Relaxed surfaces of LiNdCl4 (I41/a)

Miller indices refer to the conventional cell with roughly a = 6.6 Å, c = 13.2 Å. A slab's termination, or an adsorbate's site, needn't be the most stable one. Unless it was free, the lattice is the bulk crystal's, which may come from another functional.

A (112) slab (24 Cl, 6 Li and 6 Nd atoms), relaxed in r2SCAN+rVV10:
36
Lattice="8.1189 0 0 0 9.1876 0 0 0 26.0855" pbc="T T F"
Cl 7.651 0.713 7.738
Cl 7.964 4.209 8
Cl 5.061 7.07 7.972
Cl 4.065 2.504 8.527
Li 6.337 5.487 9.087
Nd 1.294 2.316 9.25
Nd 5.419 0.179 9.273
Cl 2.541 8.933 9.368
Cl 2.134 4.82 10.349
Li 1.635 7.052 10.26
Cl 7.484 7.452 10.364
Cl 7.084 1.972 10.792
Cl 5.31 5.133 11.487
Cl 2.268 2.021 11.991
Cl 4.923 8.717 11.995
Cl 1.734 7.137 12.763
Li 2.875 0.01 13.01
Nd 3.021 4.563 13.003
Li 7.025 2.287 13.075
Nd 6.88 6.922 13.083
Cl 0.048 4.347 13.323
Cl 7.632 0.276 14.094
Cl 4.978 2.767 14.091
Cl 4.591 6.351 14.598
Cl 2.817 0.325 15.293
Cl 2.416 4.033 15.722
Cl 7.766 6.664 15.737
Li 0.147 4.433 15.826
Cl 7.36 2.552 16.718
Nd 4.482 2.118 16.812
Nd 0.488 9.169 16.836
Li 3.564 5.997 16.999
Cl 5.836 8.98 17.559
Cl 4.84 4.415 18.114
Cl 1.937 7.275 18.085
Cl 2.25 1.584 18.348

A (101) slab (16 Cl, 4 Li and 4 Nd atoms), relaxed in r2SCAN+rVV10:
24
Lattice="6.4966 0 0 -3.2483 7.4408 0 0 0 26.7525" pbc="T T F"
Cl -1.229 4.704 7.742
Cl 0.97 0.205 8.961
Li 3.711 3.489 8.958
Cl 4.283 1.204 9.313
Cl 1.415 3.628 9.652
Nd -0.177 6.09 9.802
Nd -0.019 1.604 11.124
Cl -1.635 4.05 11.149
Cl 2.058 6.419 11.545
Cl -1.195 7.385 12.112
Li 3.124 4.681 12.695
Cl 1.398 3.168 13.108
Cl 5.098 1.612 13.645
Li 3.373 0.099 14.057
Cl -2.053 4.835 14.641
Cl 1.19 5.801 15.207
Cl 1.635 0.73 15.603
Nd 0.019 3.177 15.628
Nd 3.425 6.131 16.951
Cl 5.081 1.152 17.1
Cl 2.213 3.576 17.439
Li 2.786 1.291 17.795
Cl -0.97 4.575 17.792
Cl 1.229 0.076 19.011

A (123) slab (40 Cl, 10 Li and 10 Nd atoms), relaxed in r2SCAN+rVV10:
60
Lattice="8.1189 0 0 -2.5992 14.2924 0 0 0 28.8796" pbc="T T F"
Cl 1.174 7.651 7.756
Cl 0.943 4.287 8.386
Cl 5.629 6.284 8.754
Li -0.671 7.914 9.153
Cl 6.551 1.484 9.351
Nd 2.746 6.286 9.469
Cl 3.588 8.962 9.657
Cl 3.966 3.74 10.041
Nd 6.85 4.051 10.021
Cl -1.219 13.526 10.027
Li 2.5 1.612 10.314
Cl -1.296 9.886 10.551
Li 4.638 14.08 10.844
Cl 0.311 6.475 10.933
Cl 3.162 12.053 11.163
Cl 0.907 2.911 11.499
Nd 0.337 11.986 11.741
Cl 3.681 0.41 11.982
Cl 3.646 6.814 12.128
Nd 4.397 9.622 12.192
Cl 1.522 9.529 12.586
Cl 6.341 4.401 12.725
Cl 6.779 0.863 13.097
Li 0.354 7.534 13.066
Cl -2.086 11.824 13.137
Li 4.362 5.204 13.66
Cl 6.367 8.249 13.801
Cl 3.15 3.252 14.012
Nd 0.264 2.943 14.21
Cl 1.209 12.389 14.386
Cl 0.894 5.711 14.493
Nd 4.438 0.865 14.67
Cl 1.552 0.556 14.868
Cl 3.854 9.852 15.078
Li -2.259 12.897 15.22
Cl 4.189 6.276 15.743
Cl 6.042 2.945 15.783
Li 1.749 10.567 15.813
Cl 3.881 13.7 16.155
Cl 0.581 8.571 16.294
Nd 5.825 8.478 16.688
Cl -1.543 11.286 16.751
Cl 1.021 3.398 16.898
Nd 1.766 6.115 17.139
Cl 3.795 0.897 17.381
Cl -1.059 6.048 17.717
Cl 1.791 11.626 17.946
Li 5.584 4.02 18.036
Cl 3.399 8.215 18.328
Li 2.203 2.196 18.566
Cl 0.736 0.068 18.839
Cl 3.322 4.575 18.853
Nd 3.371 14.05 18.859
Cl -1.485 9.139 19.222
Nd -0.643 11.814 19.411
Cl 6.271 2.324 19.529
Li 2.773 10.187 19.727
Cl 4.593 11.816 20.126
Cl 1.16 13.813 20.494
Cl 0.929 10.449 21.124
